Relaxed structures from a DFT study of gaseous Mo(NtBu)2Br; name: bromobis(tert-butylimido)molybdenum

They can include metastable forms and fragments. An ion may have rearranged or come apart. Learned potentials proposed many of the starting structures.

The neutral form of Mo(NtBu)2Br (1 Br, 8 C, 18 H, 1 Mo and 2 N atoms, doublet), relaxed in ωB97X-D3(BJ):
30
pbc="F F F"
Mo 0.802 -0.951 1.759
C 2.107 -0.157 -1.802
C 2.169 0.692 -0.525
C 1.208 1.885 -0.615
C 3.603 1.176 -0.266
N 1.762 -0.136 0.591
H 1.084 -0.523 -1.972
H 2.776 -1.026 -1.718
H 2.418 0.44 -2.674
H 1.219 2.458 0.324
H 1.505 2.555 -1.438
H 0.18 1.54 -0.799
H 4.285 0.318 -0.166
H 3.647 1.761 0.664
H 3.955 1.808 -1.098
C -3.093 -1.91 1.067
C -2.092 -0.856 0.572
C -1.88 -0.983 -0.941
C -2.572 0.555 0.939
N -0.836 -1.081 1.255
H -2.73 -2.923 0.836
H -3.226 -1.831 2.156
H -4.071 -1.771 0.58
H -1.168 -0.222 -1.295
H -1.477 -1.976 -1.191
H -2.832 -0.846 -1.478
H -2.697 0.647 2.028
H -3.537 0.768 0.454
H -1.84 1.308 0.61
Br 1.331 -0.719 4.143

The cation of Mo(NtBu)2Br (1 Br, 8 C, 18 H, 1 Mo and 2 N atoms, charge +1, singlet), relaxed in ωB97X-D3(BJ):
30
pbc="F F F"
Mo 0.858 -1.084 1.747
C 2.018 -0.183 -1.796
C 2.125 0.643 -0.509
C 1.157 1.833 -0.504
C 3.567 1.107 -0.26
N 1.764 -0.218 0.612
H 0.993 -0.548 -1.953
H 2.704 -1.044 -1.768
H 2.297 0.445 -2.654
H 1.198 2.367 0.457
H 1.445 2.534 -1.302
H 0.124 1.508 -0.687
H 4.254 0.249 -0.221
H 3.641 1.665 0.685
H 3.885 1.768 -1.08
C -2.988 -1.976 1.006
C -2.013 -0.88 0.551
C -1.801 -0.92 -0.964
C -2.475 0.504 1.032
N -0.754 -1.142 1.239
H -2.635 -2.971 0.697
H -3.111 -1.963 2.098
H -3.97 -1.801 0.543
H -1.125 -0.118 -1.293
H -1.389 -1.89 -1.281
H -2.767 -0.778 -1.47
H -2.587 0.521 2.126
H -3.45 0.732 0.578
H -1.76 1.285 0.738
Br 0.794 0.355 3.635

The anion of Mo(NtBu)2Br (1 Br, 8 C, 18 H, 1 Mo and 2 N atoms, charge -1, singlet), relaxed in ωB97X-D3(BJ):
30
pbc="F F F"
Mo 0.649 -0.17 2.008
C 1.353 1.45 -1.35
C 2.258 0.44 -0.626
C 3.674 1.024 -0.475
C 2.316 -0.876 -1.417
N 1.721 0.172 0.68
H 1.278 2.374 -0.756
H 0.339 1.036 -1.452
H 1.744 1.696 -2.354
H 4.319 0.309 0.06
H 4.127 1.247 -1.458
H 3.634 1.952 0.117
H 1.306 -1.305 -1.502
H 2.945 -1.606 -0.884
H 2.729 -0.719 -2.43
C -1.947 -1.247 -0.545
C -2.218 -0.452 0.743
C -2.689 0.968 0.395
C -3.291 -1.17 1.58
N -1.008 -0.362 1.512
H -1.178 -0.736 -1.143
H -1.563 -2.247 -0.291
H -2.862 -1.355 -1.154
H -2.86 1.543 1.318
H -1.909 1.488 -0.182
H -3.623 0.95 -0.195
H -2.94 -2.177 1.854
H -4.244 -1.263 1.027
H -3.475 -0.612 2.512
Br 1.415 -0.354 4.406
